Relaxed point defects in BaSr3Ti4O12 (Im-3m)

Each is one defect in a periodic cell, named by the atoms that it adds and removes. Nearby atoms may have rearranged, and its site needn't be the most stable one. Unless it was free, the lattice is the bulk crystal's, which may come from another functional.

One O vacancy (Ba4O47Sr12Ti16, charge +2), loosely relaxed in r2SCAN:
79
Lattice="-7.8583 -7.8583 0 -7.8583 0 -7.8583 0 -7.8583 -7.8583" pbc="T T T"
Ti -13.574 -13.757 -13.76
Ti -9.812 -9.841 -13.756
O -9.714 -7.804 -13.719
O -5.993 -7.807 -13.729
Ba -11.791 -11.77 -11.77
Sr -7.857 -11.778 -11.78
O -9.809 -9.806 -11.792
O -5.904 -9.808 -11.794
Sr -11.815 -7.896 -11.76
O -9.666 -5.887 -11.823
O -6.057 -5.888 -11.839
Sr -7.855 -7.926 -11.731
O -5.876 -7.855 -9.855
Ti -9.812 -13.755 -9.846
O -9.807 -11.789 -9.811
O -5.904 -11.791 -9.814
Ti -13.748 -9.817 -9.823
O -11.782 -9.806 -9.808
Ti -9.827 -9.829 -9.83
O -7.856 -9.844 -9.849
Ti -5.886 -9.825 -9.831
O -3.931 -9.807 -9.81
O -13.723 -7.855 -9.836
O -9.837 -7.854 -9.847
O -1.991 -7.853 -9.834
O -11.785 -5.904 -9.804
Ti -9.804 -5.894 -9.835
O -7.86 -5.864 -9.776
Ti -5.907 -5.891 -9.82
O -3.929 -5.905 -9.809
O -9.809 -3.924 -9.799
O -5.907 -3.926 -9.803
Sr -11.816 -11.76 -7.901
Sr -7.856 -11.724 -7.929
O -9.836 -9.851 -7.856
O -13.722 -9.83 -7.858
O -5.874 -9.848 -7.858
O -1.992 -9.826 -7.856
Sr -11.748 -7.899 -7.903
Ba -7.857 -7.878 -7.88
Sr -3.964 -7.896 -7.903
O -5.868 -5.882 -7.856
Sr -7.858 -3.913 -7.875
O -9.721 -13.718 -7.811
O -5.99 -13.723 -7.819
O -9.849 -5.879 -7.841
O -9.647 -11.831 -5.887
O -6.053 -11.827 -5.896
O -11.782 -9.804 -5.908
Ti -9.803 -9.823 -5.895
O -7.855 -9.772 -5.868
Ti -5.907 -9.821 -5.897
O -3.928 -9.798 -5.906
O -9.849 -7.845 -5.882
O -5.865 -7.843 -5.887
O -11.79 -5.906 -5.905
Ti -9.763 -5.898 -5.905
O -7.856 -5.874 -5.882
Ti -5.95 -5.896 -5.893
O -3.924 -5.905 -5.915
Ti -2.142 -5.9 -5.906
O -9.821 -3.932 -5.91
O -5.894 -3.933 -5.915
O -7.856 -2.018 -5.889
Ti -5.899 -1.98 -5.9
Sr -7.854 -11.721 -3.868
O -9.807 -9.799 -3.928
O -5.906 -9.8 -3.929
Sr -7.857 -7.871 -3.915
O -9.817 -5.907 -3.936
O -5.894 -5.909 -3.946
Ba -3.921 -3.918 -3.92
Sr -3.897 -0.04 -3.9
O -7.856 -9.83 -1.975
O -7.855 -5.885 -2.024
Ti -5.899 -5.893 -1.975
Ti -1.964 -1.963 -1.964
Ba -7.858 -7.885 -0.032
Sr -3.897 -3.9 -0.044

One Ba vacancy (Ba3O48Sr12Ti16, charge -2), loosely relaxed in r2SCAN:
79
Lattice="-7.8583 -7.8583 0 -7.8583 0 -7.8583 0 -7.8583 -7.8583" pbc="T T T"
Ti -13.808 -13.804 -13.799
Ti -9.776 -9.782 -13.799
Ba -11.785 -11.781 -11.793
O -9.812 -9.802 -11.802
O -5.91 -9.813 -11.804
Sr -7.861 -7.863 -11.815
Sr -3.934 -7.858 -11.79
O -9.804 -5.916 -11.797
O -5.914 -5.906 -11.806
O -7.863 -9.846 -9.854
O -5.882 -7.864 -9.856
Ti -9.782 -13.796 -9.794
O -9.81 -11.794 -9.816
O -5.91 -11.795 -9.815
Ti -13.802 -9.765 -9.779
O -11.796 -9.808 -9.813
Ti -9.838 -9.833 -9.837
Ti -5.885 -9.821 -9.834
O -3.929 -9.812 -9.817
O -9.839 -7.863 -9.843
O -11.791 -5.918 -9.822
Ti -9.836 -5.884 -9.845
O -7.858 -5.882 -9.848
Ti -5.889 -5.873 -9.833
O -3.925 -5.918 -9.82
O -9.812 -3.934 -9.818
O -5.908 -3.935 -9.811
O -9.868 -13.71 -7.868
Sr -11.791 -11.782 -7.862
Sr -7.859 -11.819 -7.865
O -13.722 -9.862 -7.869
O -9.837 -9.842 -7.87
O -5.885 -9.839 -7.872
Sr -11.818 -7.857 -7.863
Ba -7.857 -7.856 -7.869
Sr -3.908 -7.864 -7.866
O -9.843 -5.877 -7.866
O -5.868 -5.886 -7.871
Sr -7.864 -3.903 -7.863
Ti -1.927 -5.945 -5.951
O -7.858 -13.695 -5.856
O -9.808 -11.789 -5.919
O -5.909 -11.786 -5.924
O -11.796 -9.803 -5.925
Ti -9.831 -9.839 -5.885
O -7.862 -9.838 -5.888
Ti -5.881 -9.838 -5.886
O -3.929 -9.805 -5.927
O -13.711 -7.856 -5.857
O -9.842 -7.858 -5.89
O -5.878 -7.856 -5.887
O -2.005 -7.857 -5.866
O -11.789 -5.907 -5.916
Ti -9.843 -5.887 -5.899
O -7.856 -5.876 -5.892
Ti -5.893 -5.889 -5.883
O -3.921 -5.911 -5.919
O -9.809 -3.926 -5.918
O -5.907 -3.925 -5.929
O -7.861 -2.013 -5.857
Ti -5.936 -1.925 -5.938
O -9.814 -9.8 -3.937
O -5.912 -9.81 -3.94
Sr -7.859 -7.856 -3.908
Sr -3.931 -7.863 -3.935
O -9.805 -5.918 -3.937
O -5.91 -5.912 -3.939
Sr -7.863 -3.93 -3.936
Ba -3.931 -3.927 -3.94
Sr -0.006 -3.927 -3.933
O -7.862 -9.88 -2.027
O -9.865 -7.862 -2.013
O -5.858 -7.862 -2.02
O -7.86 -5.85 -2.02
Ti -5.943 -5.927 -1.918
Ti -1.921 -1.919 -1.921
O -5.848 -5.856 -0.012
Sr -3.932 -3.928 -0.005
O -2.004 -2.013 -0.009

One Sr vacancy (Ba4O48Sr11Ti16, charge -2), loosely relaxed in r2SCAN:
79
Lattice="-7.8583 -7.8583 0 -7.8583 0 -7.8583 0 -7.8583 -7.8583" pbc="T T T"
Ti -9.828 -9.825 -13.766
Ti -13.798 -13.737 -13.715
O -7.859 -9.835 -13.73
Ba -11.788 -11.799 -11.793
O -9.815 -9.802 -11.791
O -5.902 -9.804 -11.79
Sr -11.785 -7.866 -11.795
Sr -7.86 -7.843 -11.796
O -9.866 -5.969 -11.791
O -5.849 -5.964 -11.796
Ti -13.788 -9.855 -9.876
Ti -9.781 -5.863 -9.87
Ti -5.927 -5.858 -9.853
Ti -9.833 -13.767 -9.828
O -9.815 -11.79 -9.807
O -5.901 -11.791 -9.81
O -11.788 -9.798 -9.801
Ti -9.835 -9.819 -9.818
O -7.858 -9.849 -9.847
Ti -5.88 -9.81 -9.83
O -3.928 -9.798 -9.8
O -9.829 -7.861 -9.835
O -5.885 -7.864 -9.845
O -11.783 -5.929 -9.808
O -7.857 -5.917 -9.805
O -3.928 -5.929 -9.805
O -9.869 -3.933 -9.757
O -5.842 -3.934 -9.757
O -9.833 -13.745 -7.865
Sr -11.787 -11.792 -7.865
O -9.831 -9.832 -7.863
O -5.883 -9.838 -7.86
Ba -15.7 -7.86 -7.854
Sr -11.795 -7.864 -7.865
Ba -7.846 -7.863 -7.866
Sr -3.935 -7.866 -7.868
O -9.832 -5.884 -7.861
O -5.878 -5.885 -7.866
Sr -7.856 -3.935 -7.889
O -5.883 -1.976 -7.861
Sr -7.858 -11.797 -7.845
O -9.867 -11.786 -5.973
O -5.845 -11.785 -5.973
O -7.853 -13.771 -5.926
Ti -9.778 -9.871 -5.864
Ti -5.922 -9.876 -5.882
O -11.788 -9.793 -5.921
O -7.857 -9.796 -5.916
O -3.93 -9.795 -5.924
O -13.735 -7.852 -5.884
O -9.833 -7.856 -5.891
O -5.877 -7.854 -5.885
O -1.978 -7.855 -5.894
O -11.782 -5.913 -5.926
Ti -9.843 -5.913 -5.913
O -7.852 -5.871 -5.885
Ti -5.889 -5.922 -5.901
O -3.922 -5.914 -5.926
Ti -1.935 -5.872 -5.871
O -9.808 -3.925 -5.919
O -5.903 -3.924 -5.916
Ti -5.876 -1.97 -5.923
O -9.867 -9.753 -3.932
O -5.845 -9.756 -3.934
Sr -11.785 -7.862 -3.936
Sr -7.857 -7.887 -3.943
O -9.805 -5.918 -3.933
O -5.901 -5.912 -3.937
Sr -7.862 -3.936 -3.936
Ba -3.914 -3.932 -3.934
O -9.826 -7.862 -1.975
O -5.886 -7.864 -1.987
O -7.857 -5.878 -1.99
Ti -5.876 -5.901 -1.951
Ti -1.927 -2.007 -2.006
O 0 -1.947 -1.948
O -5.878 -5.884 -0.011
Sr -3.927 -3.937 -0.011
O -1.972 -1.974 -0.004

One Ti vacancy (Ba4O48Sr12Ti15, charge -4), relaxed in r2SCAN:
79
Lattice="-7.8583 -7.8583 0 -7.8583 0 -7.8583 0 -7.8583 -7.8583" pbc="T T T"
Ba -15.638 -15.64 -15.64
Sr -11.901 -11.901 -15.603
Ti -9.824 -9.823 -13.754
Sr -11.899 -15.6 -11.901
Sr -15.597 -11.904 -11.908
Ba -11.865 -11.867 -11.866
Sr -7.749 -7.744 -11.906
O -9.819 -9.824 -11.793
O -5.915 -9.835 -11.771
O -9.828 -5.908 -11.771
O -5.93 -5.923 -11.641
Ti -9.824 -13.751 -9.824
O -9.823 -11.789 -9.823
O -5.91 -11.768 -9.834
Ti -13.753 -9.822 -9.824
O -11.789 -9.818 -9.827
Ti -9.826 -9.822 -9.825
O -7.863 -9.844 -9.843
Ti -5.895 -9.823 -9.823
O -3.926 -9.798 -9.81
O -9.835 -7.863 -9.848
O -5.879 -7.876 -9.816
O -11.77 -5.918 -9.842
Ti -9.825 -5.893 -9.824
O -7.878 -5.868 -9.808
Ti -5.898 -5.899 -9.848
O -3.916 -5.913 -9.791
O -9.811 -3.922 -9.801
O -5.91 -3.914 -9.79
O -7.858 -1.967 -9.824
O -13.732 -9.853 -7.874
O -9.841 -9.841 -7.867
O -5.873 -9.81 -7.879
O -1.971 -9.82 -7.858
Ba -7.859 -7.858 -7.858
Sr -3.934 -7.853 -7.855
O -9.819 -5.877 -7.88
O -2 -5.876 -7.873
Sr -7.852 -3.935 -7.856
Sr -3.938 -3.933 -7.854
O -5.876 -5.877 -7.84
Sr -7.746 -11.9 -7.746
Sr -11.911 -7.739 -7.741
O -9.835 -11.768 -5.917
O -5.924 -11.636 -5.929
O -11.769 -9.831 -5.915
Ti -9.824 -9.823 -5.895
O -7.878 -9.813 -5.876
Ti -5.898 -9.844 -5.9
O -3.917 -9.782 -5.911
O -9.812 -7.876 -5.876
O -1.996 -7.87 -5.875
O -5.883 -7.836 -5.876
O -11.639 -5.926 -5.927
Ti -9.847 -5.897 -5.897
O -7.84 -5.872 -5.885
Ti -5.894 -5.893 -5.896
O -3.949 -5.912 -5.909
Ti -1.942 -5.891 -5.891
O -0.15 -5.857 -5.867
O -9.795 -3.915 -5.918
O -5.905 -3.948 -5.916
O -7.872 -2.004 -5.88
Ti -5.892 -1.941 -5.889
O -5.863 -0.148 -5.863
O -5.914 -5.908 -3.952
O -9.806 -9.804 -3.925
O -5.914 -9.79 -3.918
Sr -7.853 -7.854 -3.937
Sr -3.936 -7.85 -3.934
O -9.786 -5.91 -3.919
Sr -7.856 -3.934 -3.935
Ba -3.929 -3.931 -3.931
O -9.823 -7.854 -1.968
O -5.88 -7.871 -2.004
O -7.871 -5.872 -2
Ti -1.964 -1.963 -1.966
Ti -5.891 -5.888 -1.945
O -5.859 -5.862 -0.154

One interstitial O atom (Ba4O49Sr12Ti16, charge -2), relaxed in r2SCAN:
81
Lattice="-7.8583 -7.8583 0 -7.8583 0 -7.8583 0 -7.8583 -7.8583" pbc="T T T"
Sr -11.728 -11.774 -15.642
O -13.738 -11.804 -13.76
O -11.818 -10.021 -13.821
Ti -13.786 -13.727 -13.732
Ti -9.812 -9.487 -13.726
O -8.751 -7.858 -13.602
Ba -11.738 -11.783 -11.815
O -9.799 -9.775 -11.816
O -9.786 -5.952 -11.82
O -5.902 -5.943 -11.799
Sr -11.85 -7.858 -11.606
Sr -7.733 -7.857 -11.559
O -13.741 -11.8 -9.859
O -7.838 -9.862 -9.865
O -13.699 -7.875 -9.854
O -11.757 -5.921 -9.854
O -7.84 -5.886 -9.851
O -11.766 -13.789 -9.844
Ti -9.797 -13.735 -9.796
O -9.791 -11.805 -9.774
O -15.687 -9.869 -9.849
Ti -13.723 -9.827 -9.805
O -11.757 -9.826 -9.83
Ti -9.803 -9.804 -9.792
Ti -5.86 -9.834 -9.796
O -9.808 -7.871 -9.831
O -5.852 -7.878 -9.821
Ti -9.807 -5.873 -9.781
Ti -5.873 -5.84 -9.802
O -9.787 -3.938 -9.772
Sr -3.999 -7.839 -8.015
O -13.687 -9.88 -7.899
O -5.889 -9.88 -7.893
O -9.81 -9.815 -7.89
O -1.949 -9.717 -7.856
O -1.975 -6.012 -7.873
O -13.658 -5.861 -7.902
O -9.836 -5.921 -7.891
O -5.872 -5.863 -7.898
Sr -7.859 -11.78 -7.788
Ba -7.844 -7.854 -7.802
Sr -11.742 -7.845 -7.767
Sr -7.861 -3.906 -7.786
Sr -3.874 -3.918 -7.781
O -7.794 -13.549 -5.969
O -9.788 -11.754 -5.956
O -3.957 -5.694 -5.958
O -9.791 -3.973 -5.963
Ti -9.795 -9.879 -5.873
O -11.759 -9.806 -5.931
O -7.835 -9.849 -5.885
Ti -5.812 -9.808 -5.873
O -13.706 -7.872 -5.928
O -9.81 -7.867 -5.856
O -5.851 -7.87 -5.918
O -3.031 -7.858 -5.895
Ti -1.95 -6.222 -5.855
O -11.761 -5.934 -5.906
O -7.838 -5.881 -5.901
Ti -5.81 -5.869 -5.877
Ti -9.789 -5.837 -5.863
O -5.892 -3.937 -5.903
O -7.787 -2.173 -5.932
Ti -5.929 -1.95 -5.869
Sr -7.867 -11.801 -3.99
Sr -11.746 -7.847 -3.986
Sr -7.846 -7.85 -3.984
Sr -7.862 -3.901 -3.981
Ba -3.878 -3.925 -3.952
O -9.778 -9.851 -3.92
O -5.882 -9.802 -3.94
O -9.762 -5.883 -3.924
O -5.889 -5.94 -3.945
O -5.87 -1.936 -3.935
O -9.798 -7.872 -2.073
O -7.827 -5.871 -1.989
O -5.88 -3.94 -2.001
Ti -1.932 -1.936 -1.95
Ti -5.868 -5.848 -1.95
O -3.903 -1.96 -1.943
Ba -7.737 -7.851 -0.118

One interstitial O atom (Ba4O49Sr12Ti16, charge -1, atomic moments summing to 0.9 μB), loosely relaxed in r2SCAN:
81
Lattice="-7.8583 -7.8583 0 -7.8583 0 -7.8583 0 -7.8583 -7.8583" pbc="T T T"
Sr -11.743 -11.776 -15.664
O -13.737 -11.805 -13.762
O -11.798 -10.023 -13.823
Ti -13.781 -13.723 -13.727
Ti -9.812 -9.65 -13.732
O -8.905 -7.86 -13.615
Ba -11.747 -11.781 -11.795
O -9.797 -9.804 -11.826
O -9.792 -5.928 -11.825
O -5.895 -5.943 -11.804
Sr -11.835 -7.852 -11.585
Sr -7.742 -7.85 -11.58
O -13.743 -11.806 -9.857
O -15.688 -9.866 -9.854
O -7.839 -9.859 -9.863
O -7.84 -5.894 -9.858
Ti -9.797 -13.722 -9.802
O -9.788 -11.814 -9.78
Ti -13.722 -9.817 -9.799
O -11.756 -9.825 -9.824
Ti -9.8 -9.803 -9.79
Ti -5.861 -9.821 -9.795
O -13.71 -7.883 -9.848
O -9.803 -7.879 -9.843
O -5.856 -7.882 -9.825
O -11.756 -5.933 -9.833
Ti -9.802 -5.86 -9.78
O -3.908 -5.942 -9.844
Ti -5.872 -5.839 -9.798
O -9.788 -3.946 -9.778
Sr -3.984 -7.834 -8.014
O -13.693 -9.879 -7.895
O -5.883 -9.879 -7.894
O -9.81 -9.82 -7.89
O -1.95 -9.737 -7.863
O -1.965 -6.001 -7.877
O -13.677 -5.866 -7.897
O -9.824 -5.92 -7.887
O -5.875 -5.866 -7.896
Sr -11.743 -11.763 -7.802
Sr -7.848 -11.769 -7.796
Ba -7.833 -7.852 -7.802
Sr -11.757 -7.84 -7.766
Sr -7.849 -3.907 -7.799
O -7.807 -13.562 -5.951
O -9.785 -11.777 -5.957
O -3.941 -5.694 -5.973
O -9.786 -3.954 -5.955
Ti -9.793 -9.855 -5.872
O -11.762 -9.811 -5.928
O -7.83 -9.84 -5.89
Ti -5.817 -9.81 -5.871
O -13.752 -7.873 -5.916
O -9.81 -7.872 -5.859
O -5.787 -7.873 -5.927
O -2.918 -7.855 -5.875
Ti -1.953 -6.047 -5.861
O -11.761 -5.929 -5.914
O -7.832 -5.896 -5.891
Ti -5.82 -5.866 -5.871
Ti -9.791 -5.849 -5.866
O -5.896 -3.939 -5.901
O -7.804 -2.157 -5.929
Ti -5.922 -1.952 -5.867
Sr -7.85 -11.782 -3.964
Sr -11.757 -7.841 -3.977
Sr -7.836 -7.841 -3.974
Sr -7.85 -3.904 -3.959
O -9.775 -9.855 -3.934
O -5.878 -9.798 -3.948
O -9.771 -5.888 -3.936
O -5.871 -5.948 -3.949
Ba -3.888 -3.926 -3.937
O -5.881 -1.939 -3.943
O -9.796 -7.881 -2.068
O -7.828 -5.888 -2.007
O -5.884 -3.946 -1.998
O -3.903 -1.958 -1.956
Ti -1.935 -1.934 -1.956
Ti -5.866 -5.844 -1.942
Ba -7.75 -7.849 -0.099

One interstitial Ba atom (Ba5O48Sr12Ti16, charge +2), loosely relaxed in r2SCAN:
81
Lattice="-7.8583 -7.8583 0 -7.8583 0 -7.8583 0 -7.8583 -7.8583" pbc="T T T"
Ba -7.896 -7.869 -15.678
Ti -13.768 -13.697 -13.868
Ti -9.944 -9.928 -13.845
O -7.822 -9.655 -13.553
O -7.824 -6.028 -13.571
O -13.558 -13.644 -11.756
Ba -11.829 -11.804 -11.799
Sr -7.906 -11.746 -11.802
O -10.086 -9.935 -11.758
Ba -8.979 -7.858 -11.78
Sr -6.44 -7.878 -11.842
Sr -7.909 -4.034 -11.8
O -7.848 -9.696 -9.992
O -7.838 -5.996 -9.978
Ti -13.842 -9.86 -9.855
Ti -9.87 -13.778 -9.837
O -9.728 -11.784 -9.806
O -6.021 -11.788 -9.802
Ti -9.953 -9.944 -9.766
Ti -5.916 -9.932 -9.785
O -13.688 -7.845 -9.791
O -2.041 -7.847 -9.792
Ti -5.919 -5.853 -9.788
O -9.727 -3.913 -9.802
O -6.009 -3.908 -9.801
O -11.839 -9.909 -9.673
O -3.897 -9.895 -9.68
O -10.106 -7.813 -9.65
O -5.675 -7.826 -9.698
Ti -9.998 -5.836 -9.748
O -3.89 -5.791 -9.681
O -9.75 -13.639 -7.851
O -5.999 -13.643 -7.861
Sr -7.904 -11.8 -7.879
Sr -4.001 -11.783 -7.868
O -9.758 -9.906 -7.858
O -5.983 -9.889 -7.856
Sr -11.837 -7.897 -7.868
Ba -7.902 -7.868 -7.924
Sr -3.983 -7.889 -7.889
O -5.988 -5.8 -7.851
Sr -7.905 -3.955 -7.89
Sr -4.008 -3.948 -7.886
O -5.99 -2.041 -7.852
O -9.755 -5.772 -7.849
O -9.749 -2.043 -7.841
O -13.479 -7.817 -6.056
O -11.757 -9.918 -6.013
O -3.97 -9.915 -6.023
O -2.258 -7.817 -6.05
O -11.753 -5.756 -6.017
O -3.981 -5.753 -6.032
Ti -2.116 -5.84 -6.007
Ti -5.918 -2.082 -5.994
O -9.698 -11.778 -5.886
O -6.025 -11.766 -5.894
Ti -9.855 -9.873 -5.932
Ti -5.99 -9.857 -5.925
O -9.911 -7.841 -5.918
O -5.824 -7.845 -5.919
Ti -9.867 -5.912 -5.93
Ti -5.988 -5.929 -5.931
O -9.695 -3.911 -5.881
O -6.034 -3.929 -5.896
O -7.868 -9.745 -5.823
O -7.87 -5.936 -5.819
Sr -4.232 -7.885 -3.953
O -9.848 -9.766 -3.92
O -5.888 -9.754 -3.923
Sr -11.452 -7.883 -3.937
Sr -7.894 -7.878 -3.95
O -9.859 -5.941 -3.923
O -5.879 -5.949 -3.925
O -2.215 -5.763 -3.899
Ba -3.974 -3.934 -3.94
O -5.673 -2.075 -3.899
O -7.871 -9.763 -2.021
O -7.872 -5.922 -2.03
Ti -5.991 -5.928 -2.002
Ti -1.994 -2.011 -1.976
O -3.996 -5.759 -1.806

One interstitial Sr atom (Ba4O48Sr13Ti16, charge +2), relaxed in r2SCAN:
81
Lattice="-7.8583 -7.8583 0 -7.8583 0 -7.8583 0 -7.8583 -7.8583" pbc="T T T"
Ba -7.883 -7.862 -15.661
Ti -13.714 -13.7 -13.825
Ti -9.912 -9.896 -13.829
O -7.868 -9.609 -13.492
O -7.888 -6.093 -13.509
O -13.53 -13.699 -11.783
Ba -11.811 -11.792 -11.796
Sr -7.886 -11.718 -11.797
O -10.103 -9.869 -11.774
Sr -9.109 -7.861 -11.8
Sr -6.658 -7.857 -11.788
Sr -7.884 -4.024 -11.795
O -7.889 -9.629 -10.07
O -7.885 -6.088 -10.07
Ti -9.819 -13.766 -9.845
O -9.722 -11.779 -9.83
O -6.048 -11.78 -9.836
Ti -9.895 -9.898 -9.782
Ti -5.852 -9.894 -9.775
Ti -13.8 -9.833 -9.833
O -13.704 -7.856 -9.785
O -2.063 -7.854 -9.789
Ti -9.907 -5.846 -9.784
Ti -5.853 -5.836 -9.772
O -9.721 -3.932 -9.83
O -6.049 -3.934 -9.833
O -11.856 -9.926 -9.676
O -3.911 -9.931 -9.673
O -5.662 -7.853 -9.718
O -10.099 -7.848 -9.719
O -3.914 -5.781 -9.677
Sr -7.882 -11.794 -7.874
Sr -3.952 -11.793 -7.87
O -9.751 -9.902 -7.866
O -6.017 -9.908 -7.867
Sr -11.815 -7.871 -7.871
Ba -7.878 -7.861 -7.935
Sr -3.951 -7.868 -7.87
O -9.748 -5.802 -7.868
O -6.016 -5.804 -7.868
Sr -7.883 -3.936 -7.874
Sr -3.956 -3.931 -7.866
O -9.749 -13.661 -7.845
O -6.016 -13.664 -7.846
O -9.745 -2.045 -7.842
O -6.018 -2.047 -7.84
O -11.768 -9.925 -6.031
O -3.989 -9.933 -6.036
O -13.512 -7.844 -5.995
O -2.254 -7.849 -6.003
O -11.769 -5.772 -6.036
O -3.996 -5.775 -6.034
Ti -2.042 -5.837 -5.973
Ti -5.882 -2.036 -5.96
O -9.71 -11.788 -5.88
O -6.054 -11.79 -5.881
Ti -9.83 -9.841 -5.921
Ti -5.958 -9.842 -5.911
O -9.921 -7.851 -5.934
O -5.843 -7.853 -5.932
Ti -9.817 -5.9 -5.924
Ti -5.943 -5.902 -5.91
O -9.705 -3.916 -5.878
O -6.053 -3.916 -5.877
O -7.88 -9.753 -5.824
O -7.882 -5.95 -5.828
O -9.873 -9.765 -3.924
O -5.892 -9.764 -3.925
Sr -11.536 -7.866 -3.948
Sr -7.884 -7.866 -3.943
Sr -4.229 -7.865 -3.941
O -9.876 -5.949 -3.927
O -5.893 -5.949 -3.928
O -2.239 -5.842 -3.917
Ba -3.953 -3.936 -3.939
O -5.659 -2.009 -3.916
O -7.882 -9.764 -2.024
O -7.885 -5.946 -2.029
Ti -5.943 -5.899 -1.974
Ti -1.954 -1.984 -1.984
O -4 -5.784 -1.819

One interstitial Ti atom (Ba4O48Sr12Ti17, charge +4), loosely relaxed in r2SCAN:
81
Lattice="-7.8583 -7.8583 0 -7.8583 0 -7.8583 0 -7.8583 -7.8583" pbc="T T T"
O -9.801 -9.774 -15.661
Sr -11.778 -11.711 -15.634
Ti -13.64 -13.683 -13.847
Ti -9.76 -9.836 -13.756
O -9.81 -11.722 -13.684
O -7.83 -9.848 -13.636
O -7.836 -5.862 -13.636
O -9.622 -7.853 -13.383
Sr -7.042 -7.866 -12.018
O -13.611 -13.741 -11.804
Sr -15.654 -11.818 -11.819
Ba -11.781 -11.768 -11.824
O -10.121 -9.62 -11.739
Ti -9.436 -7.841 -11.295
O -8.223 -6.453 -10.264
O -8.193 -9.301 -10.237
O -6.168 -11.719 -9.851
O -5.704 -7.854 -9.861
O -9.62 -3.911 -9.85
Ti -9.738 -13.806 -9.835
O -9.63 -11.811 -9.84
Ti -13.752 -9.874 -9.839
Ti -5.748 -9.847 -9.842
O -13.635 -7.854 -9.802
O -10.444 -7.861 -9.836
O -2.127 -7.859 -9.814
Ti -5.732 -5.891 -9.844
O -6.171 -3.994 -9.848
O -11.781 -13.599 -9.706
O -11.866 -10.086 -9.682
Ti -9.921 -10.009 -9.706
Ti -9.936 -5.704 -9.697
O -5.961 -13.663 -7.865
O -9.748 -9.904 -7.867
O -6.017 -9.844 -7.907
Ba -7.874 -7.86 -7.949
Sr -3.93 -7.868 -7.88
O -6.021 -5.866 -7.91
O -9.737 -5.804 -7.868
O -5.959 -2.049 -7.863
Sr -7.818 -11.83 -7.804
Ba -15.658 -7.861 -7.823
Sr -11.839 -7.867 -7.819
O -1.939 -5.938 -7.807
Sr -3.914 -4.005 -7.779
Sr -7.823 -3.886 -7.798
O -11.744 -9.864 -6.013
Ti -5.896 -9.819 -5.964
O -3.987 -9.696 -5.997
O -13.565 -7.85 -6.011
O -3.986 -6.017 -6.009
Ti -5.894 -5.912 -5.968
O -11.744 -5.843 -6.015
Ti -5.786 -2.051 -5.983
O -5.874 -11.757 -5.933
Ti -9.768 -9.829 -5.864
O -9.828 -7.852 -5.917
O -6.029 -7.854 -5.908
Ti -9.765 -5.903 -5.858
Ti -1.904 -5.885 -5.901
O -5.871 -3.953 -5.933
O -7.89 -9.891 -5.846
O -7.89 -5.814 -5.844
O -1.954 -3.984 -5.836
Sr -4.334 -7.866 -4.067
Sr -11.642 -7.863 -3.995
Sr -7.843 -7.865 -3.963
Ba -3.929 -3.952 -3.961
Sr -7.799 -3.901 -3.96
O -9.858 -9.765 -3.917
O -5.926 -9.814 -3.92
O -2.289 -6.092 -3.887
O -9.859 -5.954 -3.918
O -5.922 -5.901 -3.922
O -5.743 -1.972 -3.949
O -7.892 -9.698 -1.996
O -7.89 -6.017 -2.003
Ti -5.893 -5.881 -1.988
Ti -1.882 -1.912 -1.978
O -4.006 -5.628 -1.811
O -3.926 -2.118 -1.849

O in place of one Ba atom (Ba3O49Sr12Ti16, charge -2), loosely relaxed in r2SCAN:
80
Lattice="-7.8583 -7.8583 0 -7.8583 0 -7.8583 0 -7.8583 -7.8583" pbc="T T T"
Sr -11.812 -11.819 -15.704
Ti -13.803 -13.805 -13.797
O -11.773 -9.855 -13.786
Ti -9.774 -9.843 -13.815
O -7.849 -5.892 -13.708
O -9.737 -11.818 -13.573
O -7.844 -9.831 -13.633
Ba -11.797 -11.783 -11.789
O -13.725 -9.82 -11.785
O -9.834 -9.705 -11.761
Sr -7.859 -7.86 -11.821
Sr -3.942 -7.858 -11.789
O -9.796 -5.991 -11.791
O -5.907 -5.894 -11.781
O -9.835 -11.77 -9.886
O -7.824 -9.876 -9.858
O -7.826 -2.112 -9.934
Ti -9.774 -13.63 -9.799
O -7.838 -13.596 -9.822
Ti -13.824 -9.774 -9.771
O -11.774 -9.768 -9.768
Ti -9.851 -9.763 -9.826
Ti -5.899 -9.83 -9.827
O -3.853 -9.719 -9.759
O -9.8 -7.853 -9.765
O -5.895 -7.859 -9.849
O -11.78 -5.96 -9.804
O -3.898 -5.972 -9.798
Ti -9.827 -5.866 -9.832
Ti -5.872 -5.881 -9.835
O -7.845 -5.849 -9.818
O -5.84 -3.941 -9.765
O -1.674 -8.231 -8.753
O -9.864 -13.566 -7.863
O -9.789 -9.9 -7.863
O -5.873 -9.812 -7.851
Sr -7.825 -3.952 -7.851
O -5.89 -1.982 -7.852
Sr -11.789 -11.751 -7.832
Sr -7.855 -11.781 -7.827
Sr -11.803 -7.856 -7.839
Ba -7.856 -7.861 -7.841
Sr -3.996 -7.843 -7.821
O -13.687 -5.887 -7.849
O -5.857 -5.901 -7.846
O -9.824 -5.802 -7.84
O -9.805 -2.419 -7.763
O -2.039 -7.872 -5.961
Ti -1.919 -5.976 -5.971
O -9.753 -11.788 -5.853
O -5.939 -11.796 -5.926
O -11.79 -9.84 -5.95
Ti -5.875 -9.839 -5.876
O -9.866 -7.862 -5.904
O -5.826 -7.86 -5.851
O -11.782 -5.887 -5.899
Ti -9.832 -5.886 -5.859
O -7.837 -5.923 -5.871
Ti -5.877 -5.878 -5.878
O -3.917 -5.882 -5.901
O -5.931 -3.928 -5.921
Ti -5.939 -1.916 -5.938
Ti -9.825 -9.851 -5.849
O -7.837 -9.8 -5.844
O -13.668 -7.86 -5.825
Sr -7.791 -7.862 -3.96
O -9.828 -9.817 -3.941
Sr -3.92 -7.85 -3.938
O -9.79 -5.944 -3.911
O -5.918 -5.888 -3.914
Sr -0.018 -3.954 -3.945
Sr -7.836 -3.912 -3.933
Ba -3.915 -3.943 -3.933
O -5.848 -1.96 -3.917
O -9.687 -7.77 -2.291
O -5.904 -7.858 -2.025
O -1.967 -3.954 -2.024
Ti -5.94 -5.938 -1.914
O -5.812 -3.916 -1.904
Ti -1.928 -1.975 -1.882
